Relaxed structures from a DFT study of a neutral Ge atom on Si's site in clean Si(001)-2×1, with its top two layers of Ge

They can include metastable forms and reference structures, such as a clean host or a free molecule. Learned potentials proposed many of the starting structures, and made any amorphous part.

A slab (Ge33H32Si191), relaxed in r2SCAN+rVV10 with the first 64 atoms held:
256
Lattice="15.3748 0 0 0 15.3748 0 0 0 32.5" pbc="T T F"
H 1.133 1.922 6
H 2.711 1.922 6
H 4.977 1.922 6
H 6.554 1.922 6
H 8.82 1.922 6
H 10.398 1.922 6
H 12.664 1.922 6
H 14.242 1.922 6
H 1.133 5.766 6
H 2.711 5.766 6
H 4.977 5.766 6
H 6.554 5.766 6
H 8.82 5.766 6
H 10.398 5.766 6
H 12.664 5.766 6
H 14.242 5.766 6
H 1.133 9.609 6
H 2.711 9.609 6
H 4.977 9.609 6
H 6.554 9.609 6
H 8.82 9.609 6
H 10.398 9.609 6
H 12.664 9.609 6
H 14.242 9.609 6
H 1.133 13.453 6
H 2.711 13.453 6
H 4.977 13.453 6
H 6.554 13.453 6
H 8.82 13.453 6
H 10.398 13.453 6
H 12.664 13.453 6
H 14.242 13.453 6
Si 0 1.922 6.968
Si 3.844 1.922 6.968
Si 7.687 1.922 6.968
Si 11.531 1.922 6.968
Si 0 5.766 6.968
Si 3.844 5.766 6.968
Si 7.687 5.766 6.968
Si 11.531 5.766 6.968
Si 0 9.609 6.968
Si 3.844 9.609 6.968
Si 7.687 9.609 6.968
Si 11.531 9.609 6.968
Si 0 13.453 6.968
Si 3.844 13.453 6.968
Si 7.687 13.453 6.968
Si 11.531 13.453 6.968
Si 0 0 8.327
Si 3.844 0 8.327
Si 7.687 0 8.327
Si 11.531 0 8.327
Si 0 3.844 8.327
Si 3.844 3.844 8.327
Si 7.687 3.844 8.327
Si 11.531 3.844 8.327
Si 0 7.687 8.327
Si 3.844 7.687 8.327
Si 7.687 7.687 8.327
Si 11.531 7.687 8.327
Si 0 11.531 8.327
Si 3.844 11.531 8.327
Si 7.687 11.531 8.327
Si 11.531 11.531 8.327
Si 1.922 0 9.682
Si 5.766 0 9.687
Si 9.609 0 9.682
Si 13.453 0 9.686
Si 1.922 3.844 9.682
Si 5.765 3.844 9.687
Si 9.609 3.844 9.682
Si 13.453 3.844 9.687
Si 1.922 7.687 9.682
Si 5.766 7.687 9.687
Si 9.609 7.687 9.682
Si 13.453 7.687 9.687
Si 1.922 11.531 9.682
Si 5.765 11.531 9.687
Si 9.609 11.531 9.682
Si 13.453 11.531 9.686
Si 1.922 1.922 11.038
Si 5.766 1.922 11.047
Si 9.609 1.922 11.038
Si 13.453 1.922 11.047
Si 1.922 5.766 11.038
Si 5.766 5.766 11.047
Si 9.609 5.766 11.038
Si 13.453 5.766 11.047
Si 1.922 9.609 11.038
Si 5.766 9.609 11.047
Si 9.609 9.609 11.038
Si 13.453 9.609 11.047
Si 1.922 13.453 11.038
Si 5.766 13.453 11.047
Si 9.609 13.453 11.038
Si 13.453 13.453 11.046
Si 0.005 1.922 12.401
Si 3.839 1.922 12.401
Si 7.692 1.922 12.401
Si 11.526 1.922 12.401
Si 0.005 5.765 12.401
Si 3.839 5.766 12.402
Si 7.692 5.765 12.402
Si 11.526 5.766 12.401
Si 0.005 9.609 12.401
Si 3.839 9.609 12.401
Si 7.692 9.609 12.401
Si 11.526 9.609 12.401
Si 0.005 13.452 12.401
Si 3.839 13.453 12.401
Si 7.692 13.452 12.401
Si 11.527 13.453 12.401
Si 0.005 -0.001 13.759
Si 3.833 0.001 13.76
Si 7.692 0 13.76
Si 11.521 0 13.76
Si 0.011 3.843 13.761
Si 3.839 3.844 13.76
Si 7.698 3.843 13.761
Si 11.526 3.844 13.76
Si 0.005 7.687 13.761
Si 3.833 7.688 13.761
Si 7.693 7.687 13.76
Si 11.52 7.688 13.761
Si 0.01 11.531 13.76
Si 3.839 11.531 13.76
Si 7.698 11.53 13.76
Si 11.526 11.532 13.759
Si 1.918 -0.001 15.135
Si 5.763 0 15.103
Si 9.606 -0.001 15.135
Si 13.45 0.001 15.103
Si 1.926 3.844 15.136
Si 5.769 3.844 15.103
Si 9.613 3.844 15.136
Si 13.456 3.844 15.103
Si 1.918 7.687 15.137
Si 5.762 7.688 15.103
Si 9.605 7.687 15.137
Si 13.45 7.687 15.103
Si 1.925 11.532 15.135
Si 5.769 11.531 15.103
Si 9.613 11.532 15.135
Si 13.456 11.53 15.103
Si 1.92 1.92 16.5
Si 5.765 1.922 16.456
Si 9.61 1.921 16.5
Si 13.453 1.923 16.456
Si 1.923 5.765 16.504
Si 5.766 5.766 16.455
Si 9.608 5.766 16.504
Si 13.453 5.765 16.455
Si 1.921 9.61 16.5
Si 5.766 9.609 16.456
Si 9.611 9.611 16.5
Si 13.453 9.609 16.456
Si 1.923 13.453 16.502
Si 5.766 13.453 16.455
Si 9.608 13.453 16.502
Si 13.453 13.453 16.453
Si 3.865 1.917 17.835
Si 7.665 1.923 17.836
Si 11.555 1.92 17.838
Si 15.35 1.925 17.838
Si 3.87 5.767 17.839
Si 7.661 5.764 17.839
Si 11.555 5.767 17.838
Si 15.35 5.764 17.838
Si 3.866 9.608 17.836
Si 7.665 9.614 17.836
Si 11.555 9.606 17.838
Si 15.351 9.611 17.838
Si 3.869 13.455 17.838
Si 7.662 13.451 17.839
Si 11.555 13.455 17.836
Si 15.351 13.451 17.836
Si 3.896 -0.001 19.203
Si 7.663 0.001 19.193
Si 11.582 -0.001 19.2
Si 15.352 -0.001 19.19
Si 3.863 3.84 19.189
Si 7.638 3.841 19.201
Si 11.552 3.844 19.194
Si 15.323 3.845 19.203
Si 3.893 7.69 19.201
Si 7.668 7.691 19.19
Si 11.583 7.686 19.203
Si 15.353 7.687 19.193
Si 3.867 11.531 19.193
Si 7.635 11.532 19.203
Si 11.554 11.532 19.19
Si 15.323 11.532 19.2
Si 1.933 -0.001 20.478
Si 9.622 0 20.478
Si 1.909 3.845 20.483
Si 9.596 3.846 20.484
Si 1.935 7.685 20.484
Si 9.622 7.686 20.483
Si 1.91 11.532 20.479
Si 9.598 11.532 20.478
Si 5.74 3.816 20.619
Si 13.428 3.844 20.632
Si 5.79 7.715 20.62
Si 13.478 7.687 20.631
Si 5.742 11.533 20.635
Si 13.429 11.532 20.629
Si 5.789 15.373 20.635
Si 13.477 15.373 20.628
Si 1.919 1.921 21.811
Si 9.608 1.921 21.814
Si 1.915 5.765 21.823
Si 9.616 5.767 21.823
Si 1.924 9.61 21.812
Si 9.612 9.61 21.812
Si 1.922 13.453 21.813
Si 9.609 13.453 21.812
Si 5.764 1.916 22.018
Si 13.452 1.918 22.007
Ge 5.765 5.766 22.029
Si 13.453 5.766 22.013
Si 5.767 9.616 22.018
Si 13.455 9.611 22.007
Si 5.765 13.453 22.013
Si 13.453 13.453 22.01
Ge 0.051 2.049 23.35
Ge 0.055 9.743 23.349
Ge 3.781 1.793 23.356
Ge 11.478 1.787 23.35
Ge 7.744 2.058 23.358
Ge 0.046 5.622 23.36
Ge 7.778 5.624 23.396
Ge 3.753 5.907 23.397
Ge 11.485 5.908 23.36
Ge 3.787 9.475 23.358
Ge 11.482 9.48 23.351
Ge 7.75 9.739 23.356
Ge 0.054 13.311 23.354
Ge 7.742 13.313 23.354
Ge 3.789 13.593 23.355
Ge 11.477 13.593 23.353
Ge 2.847 3.838 24.212
Ge 10.572 3.845 24.194
Ge 0.96 7.684 24.196
Ge 8.682 7.693 24.211
Ge 2.872 11.535 24.189
Ge 10.561 11.535 24.189
Ge 0.97 15.368 24.191
Ge 8.659 15.372 24.188
Ge 3.334 0.003 25.041
Ge 11.024 0.003 25.04
Ge 0.479 3.829 25.045
Ge 11.05 7.7 25.045
Ge 0.507 11.526 25.04
Ge 8.197 11.529 25.041
Ge 8.215 3.825 25.064
Ge 3.317 7.707 25.064

A slab (Ge33H32Si191), relaxed in r2SCAN+rVV10 with the first 64 atoms held:
256
Lattice="15.3748 0 0 0 15.3748 0 0 0 32.5" pbc="T T F"
H 1.133 1.922 6
H 2.711 1.922 6
H 4.977 1.922 6
H 6.554 1.922 6
H 8.82 1.922 6
H 10.398 1.922 6
H 12.664 1.922 6
H 14.242 1.922 6
H 1.133 5.766 6
H 2.711 5.766 6
H 4.977 5.766 6
H 6.554 5.766 6
H 8.82 5.766 6
H 10.398 5.766 6
H 12.664 5.766 6
H 14.242 5.766 6
H 1.133 9.609 6
H 2.711 9.609 6
H 4.977 9.609 6
H 6.554 9.609 6
H 8.82 9.609 6
H 10.398 9.609 6
H 12.664 9.609 6
H 14.242 9.609 6
H 1.133 13.453 6
H 2.711 13.453 6
H 4.977 13.453 6
H 6.554 13.453 6
H 8.82 13.453 6
H 10.398 13.453 6
H 12.664 13.453 6
H 14.242 13.453 6
Si 0 1.922 6.968
Si 3.844 1.922 6.968
Si 7.687 1.922 6.968
Si 11.531 1.922 6.968
Si 0 5.766 6.968
Si 3.844 5.766 6.968
Si 7.687 5.766 6.968
Si 11.531 5.766 6.968
Si 0 9.609 6.968
Si 3.844 9.609 6.968
Si 7.687 9.609 6.968
Si 11.531 9.609 6.968
Si 0 13.453 6.968
Si 3.844 13.453 6.968
Si 7.687 13.453 6.968
Si 11.531 13.453 6.968
Si 0 0 8.327
Si 3.844 0 8.327
Si 7.687 0 8.327
Si 11.531 0 8.327
Si 0 3.844 8.327
Si 3.844 3.844 8.327
Si 7.687 3.844 8.327
Si 11.531 3.844 8.327
Si 0 7.687 8.327
Si 3.844 7.687 8.327
Si 7.687 7.687 8.327
Si 11.531 7.687 8.327
Si 0 11.531 8.327
Si 3.844 11.531 8.327
Si 7.687 11.531 8.327
Si 11.531 11.531 8.327
Si 1.922 0 9.682
Si 5.765 0 9.687
Si 9.609 0 9.682
Si 13.453 0 9.686
Si 1.922 3.844 9.682
Si 5.766 3.844 9.687
Si 9.609 3.844 9.682
Si 13.453 3.844 9.687
Si 1.922 7.687 9.682
Si 5.765 7.687 9.687
Si 9.609 7.687 9.682
Si 13.453 7.687 9.687
Si 1.922 11.531 9.682
Si 5.766 11.531 9.687
Si 9.609 11.531 9.682
Si 13.453 11.531 9.686
Si 1.922 1.922 11.038
Si 5.766 1.922 11.047
Si 9.609 1.922 11.038
Si 13.453 1.922 11.047
Si 1.922 5.766 11.038
Si 5.766 5.766 11.047
Si 9.609 5.766 11.038
Si 13.453 5.766 11.047
Si 1.922 9.609 11.038
Si 5.766 9.609 11.047
Si 9.609 9.609 11.038
Si 13.453 9.609 11.047
Si 1.922 13.453 11.038
Si 5.766 13.453 11.047
Si 9.609 13.453 11.038
Si 13.453 13.453 11.046
Si 0.005 1.922 12.402
Si 3.839 1.922 12.401
Si 7.693 1.922 12.401
Si 11.526 1.922 12.401
Si 0.005 5.765 12.401
Si 3.839 5.766 12.401
Si 7.692 5.765 12.401
Si 11.526 5.766 12.401
Si 0.005 9.609 12.401
Si 3.839 9.61 12.401
Si 7.693 9.609 12.401
Si 11.526 9.609 12.401
Si 0.004 13.453 12.401
Si 3.839 13.453 12.401
Si 7.692 13.453 12.401
Si 11.527 13.453 12.401
Si 0.01 -0.001 13.76
Si 3.839 0.001 13.76
Si 7.698 0 13.76
Si 11.526 0 13.759
Si 0.005 3.844 13.761
Si 3.833 3.844 13.761
Si 7.693 3.843 13.76
Si 11.52 3.844 13.761
Si 0.011 7.687 13.761
Si 3.839 7.688 13.76
Si 7.698 7.687 13.761
Si 11.526 7.688 13.76
Si 0.005 11.531 13.759
Si 3.833 11.531 13.76
Si 7.693 11.531 13.76
Si 11.521 11.532 13.76
Si 1.925 -0.001 15.135
Si 5.768 0 15.103
Si 9.614 -0.001 15.135
Si 13.456 0.001 15.103
Si 1.918 3.844 15.137
Si 5.763 3.844 15.103
Si 9.605 3.844 15.136
Si 13.45 3.844 15.103
Si 1.926 7.687 15.136
Si 5.769 7.688 15.103
Si 9.613 7.687 15.137
Si 13.456 7.687 15.103
Si 1.918 11.532 15.135
Si 5.763 11.531 15.103
Si 9.606 11.531 15.135
Si 13.45 11.53 15.103
Si 1.921 1.921 16.501
Si 5.766 1.922 16.455
Si 9.611 1.92 16.5
Si 13.453 1.922 16.456
Si 1.923 5.766 16.503
Si 5.766 5.766 16.455
Si 9.609 5.765 16.503
Si 13.453 5.766 16.456
Si 1.92 9.611 16.5
Si 5.766 9.609 16.455
Si 9.611 9.61 16.501
Si 13.453 9.608 16.456
Si 1.922 13.453 16.501
Si 5.765 13.453 16.455
Si 9.609 13.453 16.501
Si 13.453 13.453 16.454
Si 3.866 1.923 17.836
Si 7.665 1.917 17.835
Si 11.556 1.924 17.839
Si 15.351 1.92 17.839
Si 3.869 5.764 17.839
Si 7.662 5.768 17.839
Si 11.555 5.763 17.838
Si 15.351 5.768 17.838
Si 3.866 9.614 17.835
Si 7.665 9.608 17.836
Si 11.555 9.61 17.839
Si 15.35 9.606 17.839
Si 11.555 13.45 17.836
Si 3.869 13.451 17.838
Si 7.662 13.455 17.838
Si 15.35 13.456 17.836
Si 3.868 0 19.192
Si 7.635 -0.001 19.203
Si 11.555 -0.002 19.19
Si 15.324 -0.001 19.201
Si 3.893 3.842 19.2
Si 7.668 3.84 19.189
Si 11.583 3.844 19.204
Si 15.353 3.845 19.193
Si 3.863 7.691 19.189
Si 7.638 7.689 19.201
Si 11.553 7.686 19.194
Si 15.324 7.686 19.204
Si 3.895 11.532 19.202
Si 7.663 11.531 19.193
Si 11.582 11.531 19.201
Si 15.351 11.532 19.19
Si 1.911 0.002 20.479
Si 1.934 3.848 20.483
Si 9.622 3.844 20.483
Si 1.91 7.688 20.484
Si 9.597 7.684 20.484
Si 1.933 11.534 20.477
Si 9.621 11.53 20.479
Si 9.598 15.373 20.478
Si 5.79 3.817 20.619
Si 13.477 3.845 20.632
Si 5.741 7.714 20.619
Si 13.429 7.686 20.632
Si 5.789 11.534 20.634
Si 13.476 11.533 20.629
Si 5.742 15.372 20.634
Si 13.43 15.372 20.629
Si 1.923 1.924 21.812
Si 9.612 1.919 21.811
Si 1.916 5.768 21.823
Si 9.616 5.763 21.824
Si 1.919 9.614 21.811
Si 9.608 9.608 21.812
Si 1.923 13.455 21.813
Si 9.609 13.452 21.813
Si 5.767 1.915 22.017
Si 13.455 1.919 22.007
Ge 5.766 5.765 22.027
Si 13.453 5.765 22.014
Si 5.764 9.616 22.017
Si 13.451 9.611 22.007
Si 5.765 13.452 22.013
Si 13.453 13.452 22.011
Ge 0.055 1.786 23.349
Ge 11.482 2.05 23.349
Ge 11.476 9.742 23.35
Ge 7.749 1.793 23.355
Ge 3.787 2.055 23.356
Ge 3.755 5.622 23.398
Ge 11.485 5.625 23.361
Ge 0.048 5.905 23.36
Ge 7.777 5.908 23.397
Ge 0.05 9.479 23.351
Ge 7.744 9.474 23.356
Ge 3.781 9.737 23.355
Ge 3.79 13.31 23.357
Ge 11.478 13.312 23.354
Ge 0.055 13.59 23.353
Ge 7.741 13.593 23.356
Ge 0.96 3.843 24.199
Ge 8.682 3.839 24.212
Ge 2.85 7.69 24.213
Ge 10.569 7.685 24.199
Ge 0.97 11.533 24.192
Ge 8.659 11.535 24.19
Ge 2.873 15.369 24.19
Ge 10.559 15.37 24.189
Ge 0.508 0.002 25.039
Ge 8.195 0.004 25.042
Ge 11.051 3.83 25.046
Ge 0.482 7.698 25.045
Ge 3.335 11.525 25.044
Ge 11.024 11.526 25.04
Ge 3.319 3.821 25.066
Ge 8.211 7.709 25.066

A slab (Ge33H32Si191), relaxed in r2SCAN+rVV10 with the first 64 atoms held:
256
Lattice="15.3748 0 0 0 15.3748 0 0 0 32.5" pbc="T T F"
H 1.133 1.922 6
H 2.711 1.922 6
H 4.977 1.922 6
H 6.554 1.922 6
H 8.82 1.922 6
H 10.398 1.922 6
H 12.664 1.922 6
H 14.242 1.922 6
H 1.133 5.766 6
H 2.711 5.766 6
H 4.977 5.766 6
H 6.554 5.766 6
H 8.82 5.766 6
H 10.398 5.766 6
H 12.664 5.766 6
H 14.242 5.766 6
H 1.133 9.609 6
H 2.711 9.609 6
H 4.977 9.609 6
H 6.554 9.609 6
H 8.82 9.609 6
H 10.398 9.609 6
H 12.664 9.609 6
H 14.242 9.609 6
H 1.133 13.453 6
H 2.711 13.453 6
H 4.977 13.453 6
H 6.554 13.453 6
H 8.82 13.453 6
H 10.398 13.453 6
H 12.664 13.453 6
H 14.242 13.453 6
Si 0 1.922 6.968
Si 3.844 1.922 6.968
Si 7.687 1.922 6.968
Si 11.531 1.922 6.968
Si 0 5.766 6.968
Si 3.844 5.766 6.968
Si 7.687 5.766 6.968
Si 11.531 5.766 6.968
Si 0 9.609 6.968
Si 3.844 9.609 6.968
Si 7.687 9.609 6.968
Si 11.531 9.609 6.968
Si 0 13.453 6.968
Si 3.844 13.453 6.968
Si 7.687 13.453 6.968
Si 11.531 13.453 6.968
Si 0 0 8.327
Si 3.844 0 8.327
Si 7.687 0 8.327
Si 11.531 0 8.327
Si 0 3.844 8.327
Si 3.844 3.844 8.327
Si 7.687 3.844 8.327
Si 11.531 3.844 8.327
Si 0 7.687 8.327
Si 3.844 7.687 8.327
Si 7.687 7.687 8.327
Si 11.531 7.687 8.327
Si 0 11.531 8.327
Si 3.844 11.531 8.327
Si 7.687 11.531 8.327
Si 11.531 11.531 8.327
Si 1.922 0 9.682
Si 5.766 0 9.687
Si 9.609 0 9.682
Si 13.453 0 9.687
Si 1.922 3.844 9.682
Si 5.765 3.844 9.687
Si 9.609 3.844 9.682
Si 13.453 3.844 9.687
Si 1.922 7.687 9.682
Si 5.766 7.687 9.687
Si 9.609 7.687 9.682
Si 13.453 7.687 9.687
Si 1.922 11.531 9.682
Si 5.765 11.531 9.687
Si 9.609 11.531 9.682
Si 13.453 11.531 9.687
Si 1.922 1.922 11.038
Si 5.765 1.922 11.047
Si 9.609 1.922 11.038
Si 13.453 1.922 11.047
Si 1.922 5.766 11.038
Si 5.765 5.766 11.047
Si 9.609 5.766 11.038
Si 13.453 5.766 11.047
Si 1.922 9.609 11.038
Si 5.765 9.609 11.047
Si 9.609 9.609 11.038
Si 13.453 9.609 11.047
Si 1.922 13.453 11.037
Si 5.765 13.453 11.047
Si 9.609 13.453 11.038
Si 13.453 13.453 11.047
Si 0.005 1.922 12.401
Si 3.838 1.922 12.401
Si 7.692 1.922 12.401
Si 11.526 1.922 12.401
Si 0.005 5.765 12.402
Si 3.838 5.766 12.402
Si 7.693 5.765 12.402
Si 11.526 5.766 12.402
Si 0.005 9.609 12.401
Si 3.838 9.609 12.401
Si 7.692 9.609 12.401
Si 11.526 9.609 12.401
Si 0.006 13.453 12.401
Si 3.838 13.453 12.401
Si 7.693 13.452 12.401
Si 11.526 13.453 12.401
Si 0.006 0 13.759
Si 3.831 0 13.76
Si 7.692 0 13.76
Si 11.52 0.001 13.76
Si 0.011 3.844 13.761
Si 3.838 3.844 13.761
Si 7.698 3.843 13.761
Si 11.526 3.844 13.76
Si 0.006 7.687 13.761
Si 3.833 7.687 13.761
Si 7.693 7.687 13.76
Si 11.52 7.688 13.761
Si 0.012 11.531 13.76
Si 3.838 11.531 13.76
Si 7.698 11.53 13.76
Si 11.526 11.531 13.76
Si 1.918 0.001 15.138
Si 5.761 -0.001 15.101
Si 9.605 0 15.136
Si 13.451 0.001 15.101
Si 1.925 3.844 15.137
Si 5.768 3.844 15.103
Si 9.613 3.843 15.136
Si 13.456 3.844 15.103
Si 1.918 7.687 15.137
Si 5.762 7.687 15.103
Si 9.606 7.687 15.136
Si 13.45 7.687 15.103
Si 1.926 11.53 15.137
Si 5.768 11.53 15.101
Si 9.613 11.531 15.136
Si 13.458 11.532 15.101
Si 1.921 1.923 16.505
Si 5.762 1.92 16.452
Si 9.608 1.922 16.503
Si 13.453 1.922 16.454
Si 1.922 5.766 16.504
Si 5.766 5.765 16.455
Si 9.609 5.765 16.503
Si 13.452 5.766 16.456
Si 1.923 9.608 16.505
Si 5.765 9.61 16.454
Si 9.61 9.609 16.503
Si 13.456 9.611 16.452
Si 1.922 13.453 16.503
Si 5.764 13.452 16.452
Si 9.609 13.453 16.502
Si 13.455 13.454 16.452
Si 3.868 1.919 17.839
Si 7.659 1.921 17.834
Si 11.557 1.918 17.836
Si 15.348 1.927 17.84
Si 3.869 5.767 17.839
Si 7.664 5.763 17.839
Si 11.555 5.768 17.839
Si 15.349 5.765 17.839
Si 3.87 9.605 17.84
Si 7.662 9.612 17.836
Si 11.56 9.61 17.834
Si 15.35 9.612 17.839
Si 7.661 13.449 17.835
Si 3.868 13.454 17.837
Si 11.558 13.456 17.835
Si 15.35 13.452 17.838
Si 3.895 -0.001 19.202
Si 11.583 -0.001 19.201
Si 15.351 0.001 19.192
Si 3.867 3.844 19.194
Si 7.627 3.84 19.198
Si 11.555 3.842 19.192
Si 15.318 3.847 19.205
Si 3.9 7.685 19.205
Si 7.663 7.688 19.191
Si 11.591 7.691 19.198
Si 15.352 7.688 19.195
Si 3.868 11.53 19.192
Si 7.635 11.531 19.201
Si 11.558 11.534 19.189
Si 15.323 11.533 19.202
Si 7.661 15.372 19.189
Si 1.934 0.001 20.478
Si 1.908 3.845 20.479
Si 9.591 3.81 20.463
Si 1.936 7.689 20.479
Si 9.627 7.72 20.462
Si 1.91 11.533 20.479
Si 9.6 11.537 20.473
Si 9.619 15.367 20.473
Si 13.476 0.002 20.632
Si 5.741 3.843 20.638
Si 13.425 3.847 20.639
Si 5.793 7.684 20.639
Si 13.478 7.689 20.637
Si 5.742 11.529 20.632
Si 13.43 11.533 20.632
Si 5.789 15.372 20.632
Si 1.921 1.923 21.812
Si 9.607 1.906 21.81
Si 1.922 5.767 21.812
Ge 9.609 5.765 21.822
Si 1.924 9.611 21.813
Si 9.612 9.623 21.809
Si 1.922 13.455 21.813
Si 9.61 13.452 21.811
Si 5.765 1.919 22.013
Si 13.452 1.922 22.013
Si 5.765 5.763 22.024
Si 13.453 5.768 22.024
Si 5.767 9.608 22.013
Si 13.454 9.613 22.013
Si 5.765 13.45 22.012
Si 13.453 13.455 22.012
Ge 11.471 1.799 23.347
Ge 7.749 9.733 23.347
Ge 3.788 1.786 23.355
Ge 0.054 2.055 23.353
Ge 7.741 2.051 23.353
Ge 0.059 5.627 23.354
Ge 7.706 5.615 23.417
Ge 3.784 5.901 23.355
Ge 11.513 5.917 23.417
Ge 3.791 9.473 23.355
Ge 11.476 9.482 23.352
Ge 0.057 9.744 23.354
Ge 0.054 13.314 23.355
Ge 7.742 13.307 23.352
Ge 3.789 13.588 23.354
Ge 11.477 13.599 23.354
Ge 2.87 3.842 24.193
Ge 10.568 3.858 24.204
Ge 0.973 7.685 24.191
Ge 8.65 7.675 24.207
Ge 2.873 11.53 24.19
Ge 10.56 11.541 24.186
Ge 0.971 15.372 24.191
Ge 8.658 15.367 24.186
Ge 3.336 -0.001 25.04
Ge 11.023 0.011 25.038
Ge 0.505 3.84 25.041
Ge 3.337 7.687 25.042
Ge 0.509 11.529 25.041
Ge 8.196 11.521 25.037
Ge 8.201 3.812 25.063
Ge 11.019 7.721 25.063
